Relaxed structures: amorphous SiO2/HfO2 with an oxide layer of 50% Li and 50% Mo

Each slab has the added oxide between SiO2 below and HfO2 above. Learned potentials melted, quenched and relaxed it. DFT then relaxed only its middle, for up to 12 steps.

A slab (Hf24Li4Mo4O110Si24), relaxed in r2SCAN:
166
Lattice="10.5 0 0 0 10.5 0 0 0 29" pbc="T T F"
O 4.976 3.59 5.231
O 7.311 4.863 5.282
O 5.118 6.359 5.291
O 6.064 8.851 5.343
O 5.819 0.955 5.432
O 8.697 2.614 5.537
O 8.28 0.032 5.563
O 0.345 1.408 5.609
O 3.318 1.573 5.709
Si 5.746 4.946 5.747
O 3.46 8.271 5.946
Si 4.845 2.131 5.983
O 9.864 5.05 6.04
Si 5.002 7.804 6.021
Si 6.719 10.214 5.968
Si 9.296 1.217 6.113
Si 8.514 4.124 6.094
Si 1.825 1.175 6.287
O 1.703 10.051 6.292
O 1.164 7.209 6.498
Si 2.095 8.552 6.773
Si 0.31 5.913 7.072
O 5.679 4.941 7.38
O 5.481 2.404 7.493
O 1.847 2.175 7.575
O 7.958 3.794 7.591
O 5.318 7.782 7.621
O 6.62 9.999 7.605
O 9.252 0.925 7.742
O 1.253 4.799 7.804
Si 6.4 3.652 8.064
O 9.771 6.56 8.097
O 2.117 8.838 8.371
Si 1.799 3.466 8.553
Si 5.643 9.071 8.554
O 8.858 8.914 8.771
O 4.357 10.012 8.872
Si 8.594 0.036 8.984
O 3.22 3.801 9.35
Si 9.474 7.538 9.395
O 7.154 0.733 9.513
Si 3.128 9.162 9.533
O 6.419 3.712 9.636
Li 6.51 6.756 9.586
O 0.745 3.131 9.761
O 6.372 8.507 9.814
O 3.72 7.694 9.864
O 8.42 6.534 10.211
O 0.172 7.875 10.456
O 9.145 0.29 10.588
O 2.216 9.616 10.804
Si 3.597 4.166 10.918
Si 7.599 0.649 11.083
Si 6.425 3.422 11.216
O 4.246 5.632 11.179
Si 0.671 3.623 11.303
O 9.991 4.728 11.438
Si 3.776 7.161 11.373
O 4.824 3.258 11.543
Si 8.625 5.608 11.565
Si 1.237 8.488 11.562
O 7.207 2.098 11.743
O 2.18 4.113 11.71
O 7.283 4.683 11.773
O 2.281 7.283 11.981
O 6.888 10.053 12.033
O 4.857 8.052 12.156
O 0.371 2.406 12.318
O 8.665 6.583 12.817
Si 5.833 9.134 12.842
O 0.619 9.058 12.919
O 9.515 0.742 13.815
Si 0.145 1.894 13.811
O 4.987 10.085 13.855
O 6.604 8.263 13.988
O 1.474 1.05 14.463
Li 6.041 1.218 14.47
Hf 7.991 6.862 14.632
Hf 10.395 9.7 14.682
O 6.304 5.414 14.841
O 4.26 2.111 14.878
O 10.449 3.09 14.863
O 9.243 8.262 15.161
O 9.156 5.268 15.271
O 1.458 6.985 15.494
O 4.248 7.318 15.547
Mo 2.968 1.319 15.652
Hf 5.418 9.108 15.652
O 6.739 0.055 15.924
O 8.111 2.38 15.885
O 3.903 4.614 15.951
Mo 5.078 5.823 16.048
O 3.547 10.219 16.096
Mo 9.196 3.731 16.189
O 6.787 7.479 16.354
O 9.958 0.126 16.48
O 2.564 2.188 17.121
Hf 8.198 0.447 17.174
Mo 1.406 7.086 17.174
O 7.832 4.552 17.259
O 10.307 3.348 17.628
O 1.25 8.851 17.583
O 10.485 6.153 17.748
O 5.211 9.041 17.792
Li 1.913 3.895 17.907
O 2.793 6.247 17.948
O 5.485 5.821 17.977
O 5.33 2.49 18.11
Hf 6.796 7.763 18.319
O 7.944 9.41 18.434
O 8.14 1.894 18.669
Hf 6.888 3.602 18.682
O 2.968 0.395 19.33
O 3.155 4.035 19.412
Hf 4.044 2.189 19.517
O 8.131 6.948 19.491
Hf 1.382 9.47 19.517
Hf 9.842 2.576 19.601
Hf 4.143 5.74 19.58
Hf 4.49 9.488 19.596
Hf 9.7 5.858 19.662
O 8.487 4.16 19.833
O 2.91 8.25 19.752
O 0.31 0.749 20.019
O 5.524 7.668 20.04
Li 8.853 8.812 20.043
O 5.443 0.728 20.143
O 0.472 4.2 20.111
O 5.607 4.323 20.119
O 0.238 7.792 20.072
O 4.338 2.464 21.738
O 9.589 2.46 21.737
O 4.341 5.957 21.732
O 9.588 5.962 21.732
O 4.338 9.473 21.73
O 9.587 9.472 21.729
O 1.614 2.462 21.936
O 6.864 2.459 21.926
O 1.611 5.959 21.93
O 6.862 5.955 21.933
O 1.611 9.464 21.926
O 6.861 9.459 21.93
Hf 0.495 0.712 22.221
Hf 5.745 0.71 22.218
Hf 0.497 4.209 22.224
Hf 5.745 4.206 22.223
Hf 0.498 7.712 22.216
Hf 5.751 7.707 22.22
Hf 3.082 2.461 23.323
Hf 8.329 2.457 23.319
Hf 3.083 5.959 23.315
Hf 8.334 5.956 23.318
Hf 3.082 9.464 23.314
Hf 8.334 9.461 23.315
O 1.929 0.709 23.747
O 4.371 0.712 23.692
O 7.178 0.71 23.744
O 9.62 0.709 23.693
O 4.373 4.211 23.696
O 7.181 4.205 23.748
O 9.621 4.211 23.692
O 1.936 7.712 23.738
O 4.375 7.713 23.685
O 7.186 7.707 23.744
O 9.625 7.713 23.686
O 1.933 4.213 23.75

A slab (Hf24Li4Mo4O110Si24), relaxed in r2SCAN:
166
Lattice="10.5 0 0 0 10.5 0 0 0 30" pbc="T T F"
O 4.485 0.013 5.174
O 4.401 7.62 5.236
O 4.502 2.638 5.72
O 2.312 8.982 5.814
Si 3.951 9.093 5.773
O 3.802 5.15 5.916
Si 5.057 1.201 6.171
O 6.688 1.162 6.336
O 2.048 3.235 6.548
Si 4.222 6.594 6.517
Si 3.596 3.694 6.564
O 0.42 6.954 6.951
Si 1.615 8.083 7.023
O 8.996 0.065 7.223
O 10.227 4.294 7.173
O 4.698 9.013 7.236
O 5.656 6.439 7.26
O 8.428 6.353 7.449
O 2.917 7.122 7.432
Si 0.862 3.185 7.648
Si 7.608 0.792 7.652
O 4.47 0.941 7.688
Si 9.959 5.845 7.69
O 0.477 1.61 7.831
O 0.916 9.347 7.824
Si 10.395 0.1 8.085
O 4.059 3.789 8.112
Si 6.963 6.134 8.152
O 6.933 4.547 8.442
Si 5.059 10.08 8.384
O 8.03 2.126 8.523
O 6.671 10.283 8.551
O 1.39 3.783 9.075
O 10.357 5.895 9.255
Si 7.155 3.234 9.359
O 6.901 7.136 9.36
O 9.976 0.06 9.685
O 5.693 2.653 9.719
Si 4.425 3.679 9.677
O 4.641 9.554 9.831
Si 0.743 4.871 10.15
O 4.884 5.145 10.267
Li 10.3 2.067 10.36
O 3.327 3.121 10.693
O 8.282 8.718 10.688
O 2.905 0.567 10.797
O 7.861 3.553 10.778
O 1.957 5.623 10.905
Si 7.401 7.39 10.866
Si 9.653 9.51 10.933
O 0.424 8.526 11.12
O 10.309 4.139 11.215
Si 3.934 9.902 11.243
O 8.287 6.119 11.364
Si 2.639 1.949 11.578
O 5.934 7.304 11.614
O 1.06 2.07 11.723
Si 5.212 5.844 11.697
O 3.061 8.61 11.662
Si 7.877 4.67 11.977
Si 1.575 8.502 12.286
O 9.432 10.397 12.258
O 6.317 4.918 12.503
Si 2.314 5.724 12.498
O 4.851 10.42 12.477
O 3.924 5.911 12.645
O 3.317 1.951 13.042
O 1.543 7.055 13.022
Hf 0.086 3.292 13.124
O 6.355 2.071 13.231
O 1.276 9.796 13.22
O 8.724 4.224 13.287
O 1.874 4.37 13.275
O 7.968 8.074 13.317
Si 10.341 10.484 13.622
Mo 4.962 1.348 13.812
O 10.312 1.518 14.024
Li 6.104 5.532 14.45
O 9.823 9.494 14.837
Mo 8.495 8.059 14.922
O 4.463 3.018 15.034
O 0.189 3.952 15.062
O 9.729 6.685 15.061
O 5.395 0.452 15.273
O 6.891 4.057 15.392
O 2.93 5.734 15.373
O 2.462 8.511 15.352
O 2.238 1.623 15.621
Hf 2.197 3.848 15.584
Hf 8.8 4.86 15.573
O 7.358 6.491 15.561
O 7.27 9.046 15.862
Si 5.597 3.474 16.169
Li 0.673 8.874 16.202
Mo 3.15 7.262 16.308
O 4.901 7.48 16.469
O 6.065 2.249 17.116
Hf 6.565 0.25 17.192
Mo 2.179 0.991 17.281
O 1.578 4.306 17.313
O 4.833 4.359 17.276
O 9.048 4.371 17.415
Hf 6.814 7.35 17.432
O 8.418 0.582 17.495
O 8.861 7.575 17.518
O 3.305 10.099 17.629
O 0.552 1.832 17.738
O 2.147 7.348 17.779
O 0.912 9.889 17.876
O 3.127 2.172 18.112
O 6.52 9.083 18.361
Hf 0.137 3.77 18.597
Hf 9.855 0.484 18.834
O 6.628 6.094 18.895
O 5.651 0.813 19.007
Hf 4.954 2.939 18.965
O 4.304 8.082 19.232
Hf 9.786 7.438 19.252
Hf 2.475 8.976 19.284
Li 7.609 4.425 19.355
O 9.503 2.283 19.742
O 10.087 5.443 19.732
O 4.011 4.697 19.937
O 9.254 9.373 19.882
Hf 5.508 9.626 20.11
O 6.391 3.193 20.226
O 1.29 3.398 20.234
O 0.994 7.993 20.191
Hf 5.078 6.407 20.326
O 0.956 0.384 20.499
O 3.944 2.18 20.662
O 3.546 9.957 20.751
O 6.393 8.065 20.942
O 9.045 7.232 21.09
Hf 2.858 3.873 21.442
Hf 0.164 2.101 21.489
O 3.676 7.101 21.545
Hf 10.268 5.639 21.91
O 6.175 5.755 21.918
Hf 10.128 9.095 21.856
O 6.301 0.022 22.02
Hf 5.495 2.204 21.961
O 1.756 5.392 22.165
Hf 2.66 0.301 22.399
O 9.85 3.726 22.446
O 9.808 0.558 22.542
Hf 7.522 7.344 22.481
O 1.908 2.229 22.572
O 7.33 2.433 22.737
O 4.542 3.853 22.674
O 1.374 9.356 22.703
O 0.288 7.267 22.951
Hf 2.379 7.425 22.955
O 8.464 9.024 23.098
O 4.376 1.044 23.223
O 8.586 5.766 23.187
Hf 5.416 9.609 23.637
Hf 8.098 0.682 23.658
Hf 5.183 5.566 23.697
O 3.496 9.157 23.655
O 5.981 7.637 23.807
Hf 8.222 3.809 23.872
O 3.429 6.298 24.199
O 6.568 4.567 24.671
O 8.82 2.153 24.776
O 6.656 10.49 24.827

A slab (Hf24Li4Mo4O110Si24), relaxed in r2SCAN:
166
Lattice="10.5 0 0 0 10.5 0 0 0 29" pbc="T T F"
O 0.985 2.749 5.21
O 1.237 5.369 5.337
O 4.037 5.784 5.408
O 2.121 0.061 5.584
O 10.129 0.573 5.585
O 2.299 7.861 5.562
O 9.185 4.072 5.793
Si 1.067 1.28 5.919
Si 0.334 4.105 5.907
O 6.572 4.59 5.896
Si 2.515 6.272 5.885
O 8.583 8.67 5.889
O 7.373 2.01 5.972
O 6.233 7.219 5.956
Si 5.492 5.781 6.222
Si 7.741 3.559 6.423
O 6.373 9.893 6.429
Si 1.964 9.177 6.459
Si 9.562 9.841 6.497
Si 7.108 8.425 6.588
Si 7.122 0.737 6.987
O 0.416 9.106 7.009
O 8.574 0.166 7.514
O 1.441 1.63 7.488
O 0.587 4.054 7.508
O 2.531 6.176 7.502
O 5.068 5.57 7.782
O 2.905 9.26 7.785
O 7.752 3.458 8.079
O 3.155 3.699 8.052
O 7.347 8.009 8.148
O 6.284 1.317 8.243
Si 1.657 3.068 8.224
Si 3.575 5.255 8.336
Si 7.02 2.478 9.179
Si 2.579 8.914 9.323
Li 10.399 4.458 9.39
O 9.397 7.809 9.395
O 1.524 7.662 9.471
O 7.522 5.888 9.637
Si 7.822 7.478 9.554
O 1.189 3.174 9.74
O 3.573 5.55 9.893
O 6.221 3.616 10.024
O 1.843 10.162 10.083
O 3.904 8.526 10.172
O 7.907 1.763 10.336
Si 0.167 7.561 10.32
Si 6.88 4.913 10.772
O 10.398 6.013 10.841
O 7.215 8.109 10.886
Li 1.791 3.333 11.499
Si 4.005 5.362 11.458
O 0.205 8.653 11.508
O 5.653 5.533 11.593
Si 1.349 9.835 11.606
O 8.222 4.7 11.75
Si 3.824 8.264 11.803
Si 7.562 1.449 11.935
O 7.154 10.402 12.013
O 3.473 4.005 12.056
O 3.44 6.734 12.135
Si 9.629 5.413 12.159
O 0.792 0.66 12.313
Si 6.796 8.861 12.271
O 2.6 9.161 12.365
O 5.195 8.74 12.466
O 6.525 2.445 12.598
Li 4.76 2.86 12.682
O 0.211 4.386 12.831
O 8.927 1.628 12.854
O 9.556 6.47 13.386
Si 10.155 0.76 13.489
O 7.526 8.241 13.548
O 9.777 9.744 13.907
Li 7.688 3.057 13.964
O 3.089 0.303 14.252
Mo 0.312 5.133 14.655
Hf 9.106 8.121 14.726
O 0.177 1.469 14.824
O 4.812 6.66 14.877
O 1.814 4.553 15.09
O 5.802 0.453 15.216
O 9.556 4.158 15.37
O 0.238 6.807 15.533
Mo 4.017 0.145 15.645
O 7.144 5.38 15.694
O 7.278 2.653 15.777
O 4.408 4.209 16.086
Mo 5.418 5.681 16.106
Si 6.845 1.193 16.274
O 8.127 0.21 16.358
O 7.909 8.118 16.41
O 3.731 9.087 16.52
Hf 10.334 0.731 16.639
O 3.661 1.551 16.615
O 10.228 9.081 16.593
Hf 8.184 4.07 17.051
O 9.493 2.446 17.444
O 1.503 0.734 17.6
O 9.511 5.677 17.578
O 6.006 1.367 17.685
O 5.193 6.761 17.662
Hf 0.466 7.389 17.697
Hf 4.22 3.122 17.945
O 6.119 4.355 17.929
O 2.234 6.388 17.868
Mo 8.358 9.163 17.852
O 2.357 3.578 18.012
Hf 3.565 7.972 18.33
O 9.317 0.112 18.521
O 1.706 8.82 18.682
O 6.801 9.357 18.697
O 9.255 7.944 18.799
O 8.24 3.884 19.116
O 4.106 9.65 19.286
Hf 2.21 0.242 19.355
Hf 9.374 2.164 19.436
Hf 2.017 4.895 19.45
Hf 5.748 0.441 19.508
Hf 5.66 5.633 19.478
O 4.096 4.329 19.617
Hf 9.285 5.552 19.584
O 4.002 1.593 19.669
O 0.218 3.972 19.741
O 0.594 6.526 19.827
O 7.473 1.467 20.029
O 7.446 6.441 19.994
O 4.097 6.897 19.979
O 0.645 1.362 20.055
O 2.261 0.196 21.637
O 5.77 0.199 21.634
O 9.271 0.198 21.63
O 2.259 5.447 21.638
O 5.768 5.452 21.634
O 9.266 5.452 21.641
O 2.264 2.72 21.836
O 5.766 2.723 21.827
O 9.265 2.726 21.828
O 2.274 7.972 21.833
O 5.773 7.976 21.825
O 9.276 7.973 21.833
Hf 0.512 1.605 22.119
Hf 4.016 1.608 22.122
Hf 7.518 1.608 22.116
Hf 0.523 6.856 22.127
Hf 4.023 6.859 22.12
Hf 7.522 6.859 22.121
Hf 2.264 4.191 23.222
Hf 5.768 4.193 23.216
Hf 9.265 4.192 23.221
Hf 2.274 9.441 23.222
Hf 5.775 9.441 23.217
Hf 9.276 9.444 23.217
O 0.517 0.23 23.591
O 4.019 0.232 23.59
O 7.527 0.232 23.585
O 0.511 3.039 23.648
O 4.019 3.043 23.647
O 7.514 3.042 23.644
O 0.517 5.481 23.599
O 4.015 5.483 23.588
O 7.514 5.484 23.594
O 4.029 8.291 23.648
O 7.522 8.292 23.646
O 0.527 8.288 23.654

A slab (Hf24Li4Mo4O110Si24), relaxed in r2SCAN:
166
Lattice="10.5 0 0 0 10.5 0 0 0 29" pbc="T T F"
O 5.09 1.649 5.183
O 2.459 2.173 5.199
O 3.092 10.142 5.166
O 7.808 2.2 5.448
O 2.63 7.328 5.473
Si 3.602 1.123 5.668
O 6.095 4.151 5.71
O 10.441 2.784 5.763
O 9.418 0.23 5.926
Si 6.279 2.517 5.9
O 2.141 4.635 5.856
O 0.182 6.115 5.918
Si 3.26 8.761 6.016
Si 1.507 3.139 6.095
Si 9.194 1.832 6.225
Si 1.749 6.162 6.249
O 4.846 8.746 6.239
O 8.343 5.433 6.355
O 9.32 8.074 6.483
Si 6.777 5.261 6.7
O 6.265 6.781 6.655
O 7.219 9.412 6.778
Si 9.443 6.507 6.854
Si 8.832 9.543 6.879
Si 6.088 8.315 7.146
O 3.617 1.126 7.299
O 6.202 2.205 7.499
O 2.619 8.9 7.494
O 1.699 2.822 7.69
O 8.988 1.961 7.849
O 1.749 6.509 7.856
O 6.53 4.688 8.2
Si 3.077 2.262 8.326
O 4.138 3.494 8.427
O 9.324 9.931 8.378
O 9.465 6.393 8.486
Si 5.746 3.326 8.577
Si 2.61 7.685 8.568
O 5.972 8.357 8.778
O 3.969 6.852 8.882
Si 9.024 0.856 9.009
O 1.43 7.779 9.739
O 2.698 1.681 9.762
Si 5.334 7.227 9.823
Si 10.332 7.263 9.814
O 7.656 0.758 9.874
O 10.314 0.891 9.957
O 6.288 2.958 10.084
O 5.818 5.834 10.304
O 9.852 8.723 10.501
Si 7.164 1.863 10.933
Si 0.047 10.103 10.985
O 9.963 6.282 11.072
Si 2.127 1.379 11.236
Li 6.429 4.575 11.29
O 5.474 8.062 11.31
O 1.644 10.301 11.279
O 8.541 2.53 11.532
O 2.838 5.002 11.501
O 0.887 2.305 11.809
O 6.141 1.341 12.076
O 3.428 1.595 12.163
O 7.51 6.233 12.236
O 9.783 0.246 12.279
Si 9.867 1.899 12.314
Si 9.136 6.407 12.469
Si 6.188 7.218 12.518
O 5.091 3.671 12.685
Si 4.848 2.072 12.757
Mo 3.49 5.138 13.037
O 5.1 6.201 13.247
O 9.31 7.867 13.18
O 9.595 5.234 13.49
O 6.786 8.201 13.713
O 9.69 2.269 13.864
Li 6.074 4.613 14.04
O 2.326 6.09 13.974
O 3.079 3.767 14.245
Si 8.289 8.581 14.246
O 4.668 1.51 14.31
O 7.53 3.675 14.465
O 8.476 10.155 14.505
O 1.491 1.262 14.759
Mo 9.134 4.155 15
Hf 9.848 0.793 15.349
Mo 3.119 1.496 15.339
O 0.55 9.341 15.363
O 0.439 3.905 15.554
O 8.768 7.917 15.72
Hf 2.148 4.866 15.802
O 8.732 5.283 16.234
O 3.334 0.091 16.308
O 8.939 2.407 16.325
O 0.768 6.688 16.284
O 3.09 2.896 16.495
O 3.528 6.123 16.503
Mo 10.461 8.214 16.567
O 9.535 10.303 17.1
Li 7.772 6.561 17.517
O 1.524 8.578 17.965
Hf 8.1 2.888 18.121
O 7.043 4.575 18.113
O 2.086 4.701 18.065
O 7.151 1.108 18.247
O 6.875 8.34 18.172
O 1.686 1.24 18.273
O 4.271 1.305 18.346
Hf 2.961 6.687 18.277
O 9.555 7.941 18.334
O 4.091 8.382 18.263
Hf 8.186 9.776 18.535
Hf 3.14 10.128 18.549
Hf 2.931 2.93 18.634
O 9.712 2.743 19.184
O 4.533 6.235 19.439
O 4.561 3.31 19.712
Hf 5.624 8.184 19.705
Hf 0.403 1.324 19.8
Hf 5.71 1.266 19.777
Hf 5.978 4.811 19.791
Hf 0.492 8.408 19.77
Li 0.885 4.736 19.934
O 9.733 10.114 19.852
O 1.614 6.714 20.021
O 4.541 10.03 20.04
O 7.061 2.947 20.192
O 1.808 9.968 20.196
O 7.016 9.987 20.245
O 1.754 2.914 20.257
O 6.95 6.563 20.291
O 0.59 1.278 21.879
O 5.839 1.273 21.891
O 0.585 4.774 21.88
O 5.835 4.768 21.893
O 0.587 8.275 21.881
O 5.836 8.264 21.892
O 3.119 1.273 22.075
O 8.367 1.271 22.085
O 3.115 4.777 22.077
O 8.362 4.768 22.093
O 3.116 8.275 22.077
O 8.365 8.27 22.088
Hf 2.001 3.024 22.358
Hf 7.25 3.018 22.38
Hf 2 6.525 22.361
Hf 7.25 6.519 22.379
Hf 2.002 10.025 22.361
Hf 7.254 10.02 22.375
Hf 4.585 1.271 23.472
Hf 9.843 1.272 23.47
Hf 4.584 4.772 23.473
Hf 9.842 4.769 23.472
Hf 4.584 8.271 23.473
Hf 9.84 8.271 23.471
O 0.638 3.024 23.837
O 0.636 6.522 23.838
O 0.636 10.027 23.836
O 5.88 10.021 23.842
O 3.438 3.024 23.888
O 5.88 3.018 23.852
O 8.695 3.018 23.905
O 3.438 6.525 23.893
O 5.881 6.517 23.852
O 8.696 6.522 23.901
O 3.437 10.023 23.895
O 8.694 10.023 23.901

A slab (Hf24Li4Mo4O110Si24), relaxed in r2SCAN:
166
Lattice="10.5 0 0 0 10.5 0 0 0 29" pbc="T T F"
O 4.387 8.602 5.177
O 2.157 7.042 5.317
O 7.006 9.18 5.342
O 1.742 9.541 5.395
O 4.971 0.527 5.587
O 9.665 8.575 5.605
Si 2.89 8.423 5.753
Si 5.517 9.542 5.894
O 5.868 2.868 6.032
O 10.315 5.756 5.997
O 10.125 0.453 6.125
O 2.182 4.626 6.057
O 7.888 6.806 6.101
O 8.047 4.34 6.201
Si 8.16 8.385 6.176
Si 0.329 9.527 6.215
O 3.144 2.26 6.34
Si 1.388 6 6.294
Si 4.702 1.822 6.498
O 0.4 2.81 6.515
Si 8.85 5.644 6.665
Si 1.938 3.24 6.82
Si 7.188 3.207 6.923
Si 9.874 1.693 7.097
O 8.286 2.009 7.079
O 3.113 8.473 7.37
O 5.635 9.435 7.507
O 1.496 6.551 7.826
O 8.072 8.752 7.77
O 0.643 9.047 7.752
O 4.987 1.571 8.091
O 8.966 5.626 8.289
Si 1.843 8.073 8.294
O 1.97 3.516 8.404
O 6.578 3.609 8.393
O 10.328 1.296 8.581
Si 6.776 9.222 8.634
O 7.035 0.239 9.194
Si 5.676 1.084 9.475
Si 8.898 4.916 9.798
O 2.11 8.237 9.823
O 9.614 3.433 9.851
Si 2.611 3.741 9.867
Si 6.017 3.8 9.875
O 4.309 3.962 9.911
O 6.075 8.459 9.929
Si 0.096 2.109 10.001
O 4.635 0.137 10.277
O 7.297 4.769 10.389
O 2.034 5.134 10.419
O 6.099 2.292 10.521
O 1.65 2.516 10.507
O 9.894 5.861 10.703
O 10.069 1.048 11.101
Si 5.177 9.312 11.068
Si 0.869 5.678 11.409
Si 2.202 8.39 11.423
O 3.824 8.604 11.673
O 1.198 9.592 11.839
O 1.521 7.038 12.024
O 8.917 9.359 12.12
Si 10.264 10.299 12.114
O 6.258 9.905 12.167
O 0.683 4.554 12.54
Li 6.069 1.59 12.688
Si 7.556 9.35 13.079
O 7.89 2.096 13.491
O 6.981 7.878 13.475
O 10.351 0.465 13.606
O 4.457 1.657 13.665
Si 0.829 4.29 14.115
O 4.711 6.452 14.247
O 7.891 10.208 14.392
Mo 9.176 1.555 14.502
O 10.493 2.936 14.484
O 2.342 4.258 14.638
Si 6.158 7.088 14.636
O 0.663 8.296 14.628
O 3.658 9.743 14.768
O 0.05 5.503 14.894
O 7.136 5.797 14.958
Mo 3.931 0.875 15.14
O 5.351 3.947 15.483
Hf 3.647 5.446 15.564
O 8.292 3.491 15.667
Mo 0.35 7.165 15.819
O 2.436 1.593 15.942
O 6.012 7.872 16.017
O 9.079 7.465 16.115
Li 7.571 9.097 16.088
O 9.184 1.139 16.233
Mo 6.908 4.41 16.158
O 2.123 6.616 16.223
O 5.255 1 16.38
Li 10.048 4.224 16.396
O 4.418 5.654 17.392
O 10.368 5.619 17.61
O 7.335 5.751 17.602
O 0.265 3.086 17.78
O 6.743 3.382 17.789
O 0.305 8.158 17.774
Hf 2.083 2.011 17.914
O 3.814 3.166 17.886
O 3.95 8.284 17.94
Hf 5.615 7.243 18.021
O 7.415 8.448 18.026
O 7.366 0.906 18.18
Hf 9.007 7.012 18.208
Li 2.249 7.22 18.164
O 0.659 0.574 18.344
Hf 9.286 1.601 18.333
Hf 5.416 1.73 18.307
O 3.444 0.68 18.531
Hf 0.345 4.524 19.316
O 2.104 5.573 19.277
Hf 3.828 4.553 19.352
Hf 0.3 9.398 19.402
Hf 7.218 4.488 19.485
Hf 3.92 9.5 19.476
Hf 7.327 9.802 19.505
O 5.585 5.685 19.591
O 9.169 0.197 19.747
O 5.559 0.289 19.725
O 8.968 5.569 19.692
O 8.979 3.019 19.766
O 2 3.051 19.816
O 5.544 3.08 19.938
O 9.155 8.22 19.898
O 5.646 8.306 19.893
O 2.089 8.607 19.913
O 0.318 4.223 21.556
O 3.819 4.224 21.558
O 7.321 4.22 21.557
O 0.327 9.474 21.552
O 3.826 9.469 21.553
O 7.32 9.472 21.555
O 3.822 1.695 21.743
O 7.317 1.695 21.748
O 7.324 6.942 21.745
O 0.319 1.698 21.75
O 0.316 6.946 21.751
O 3.82 6.944 21.754
Hf 2.07 2.813 22.036
Hf 5.569 2.815 22.038
Hf 9.068 2.812 22.038
Hf 2.069 8.06 22.036
Hf 5.572 8.06 22.037
Hf 9.069 8.062 22.036
Hf 0.321 0.225 23.137
Hf 3.822 0.225 23.135
Hf 7.318 0.227 23.139
Hf 0.315 5.475 23.142
Hf 3.817 5.474 23.143
Hf 7.32 5.476 23.14
O 2.067 4.179 23.512
O 5.566 4.182 23.513
O 9.067 4.183 23.512
O 2.074 9.429 23.507
O 5.573 9.432 23.509
O 9.073 9.435 23.504
O 2.074 1.371 23.56
O 5.567 1.376 23.566
O 9.067 1.375 23.565
O 2.063 6.621 23.566
O 5.572 6.624 23.564
O 9.066 6.627 23.571
